Relaxed crystal structures

MoOF4 (P21/c), relaxed in r2SCAN+rVV10:
{"group": "P2_1/c", "cell": {"a": 5.364, "b": 16.391, "c": 7.669, "beta": 92.29}, "sites": [["Mo", "4e", 0.2334, 0.1088, 0.0927], ["Mo", "4e", 0.241, 0.6429, 0.0108], ["O", "4e", 0.0624, 0.6399, 0.8307], ["O", "4e", 0.3853, 0.0717, 0.9276], ["F", "4e", 0.0124, 0.1613, 0.3201], ["F", "4e", 0.0889, 0.582, 0.4724], ["F", "4e", 0.1926, 0.2158, 0.0279], ["F", "4e", 0.2305, 0.5375, 0.0917], ["F", "4e", 0.2495, 0.0241, 0.2503], ["F", "4e", 0.3007, 0.753, 0.0378], ["F", "4e", 0.4505, 0.1271, 0.5757], ["F", "4e", 0.5099, 0.1506, 0.2349]]}

CsAlF4 (P4/mbm), relaxed in r2SCAN+rVV10:
{"group": "P4/mbm", "cell": {"a": 5.233, "c": 6.424}, "sites": [["Cs", "2c", 0, 0.5, 0.5], ["Al", "2a", 0, 0, 0], ["F", "4e", 0, 0, 0.2727], ["F", "4g", 0.2684, 0.7684, 0]]}

MoOF4 (I4), relaxed in r2SCAN+rVV10:
{"group": "I4", "cell": {"a": 6.222, "c": 4.095}, "sites": [["Mo", "2a", 0, 0, 0.08], ["O", "2a", 0, 0, 0.4895], ["F", "8c", 0.2757, 0.086, -0.0161]]}

LiYF4 (I41/a), relaxed in rVV10:
{"group": "I4_1/a", "origin": 1, "cell": {"a": 5.192, "c": 10.827}, "sites": [["Li", "4a", 0, 0, 0], ["Y", "4b", 0, 0, 0.5], ["F", "16f", 0.2791, 0.164, 0.0807]]}
